Relaxed structures from a DFT study of the aqueous cleavage of the Y-O bond of Y(OH)F(H2O)-OY(OH)2(H2O) (a cluster model of Y2O3) by water; 3 further explicit waters, hydrolysis

They can include metastable forms and fragments. Learned potentials proposed many of the starting structures.

The reactants' complex (1 F, 15 H, 10 O and 2 Y atoms, singlet), relaxed in B3LYP-D4 in a continuum of water:
28
pbc="F F F"
O -0.408 -2.243 -1.056
Y -1.42 -1.549 0.785
O 0.59 -2.422 1.832
O -2.662 -2.795 2.039
O -0.503 0.407 1.493
Y 1.374 1.116 0.459
O 2.386 -0.73 1.094
O 3.118 1.783 -1.088
F 2.112 2.572 1.808
O -1.797 1.413 -1.814
O 0.001 2.883 -0.499
O -2.941 -0.341 -0.298
O 0.637 0.097 -1.593
H 0.226 -2.972 -1.008
H 0.586 -2.454 2.8
H 3.995 2.046 -0.766
H -2.506 -3.676 2.402
H 0.32 -0.855 -1.438
H 3.276 1.248 -1.882
H -1.153 1.105 1.659
H -2.32 0.737 -1.25
H -0.371 3.531 0.118
H -0.771 2.475 -0.978
H 1.36 -1.796 1.572
H -2.379 1.7 -2.533
H -3.755 -0.717 -0.658
H -0.173 0.56 -1.904
H 3.18 -1.122 0.706

The products' complex (1 F, 15 H, 10 O and 2 Y atoms, singlet), relaxed in B3LYP-D4 in a continuum of water:
28
pbc="F F F"
O -0.688 1.618 1.64
Y -0.884 1.833 -0.55
O -0.519 0.596 -2.539
O -2.764 0.657 -0.461
O 1.479 1.517 -0.515
Y 0.139 -2.036 0.129
O -0.434 -1.893 -1.995
O -2.128 -1.577 0.551
F 0.522 -4.04 0.593
O 3.111 -0.422 2.022
O 0.33 -0.714 2.08
O -1.344 3.837 -1.131
O 2.06 -1.004 -0.354
H -1.462 1.771 2.2
H -0.488 -0.424 -2.371
H -3.289 0.535 -1.265
H -2.44 -0.672 0.138
H 1.751 0.532 -0.48
H -2.405 -1.562 1.48
H 1.945 1.946 0.218
H 2.867 -0.696 1.091
H 1.283 -0.566 2.278
H -0.081 0.216 1.956
H 0.282 0.813 -3.039
H 3.595 -1.174 2.393
H -1.799 4.546 -0.659
H 2.597 -1.303 -1.101
H -1.237 -2.334 -2.31
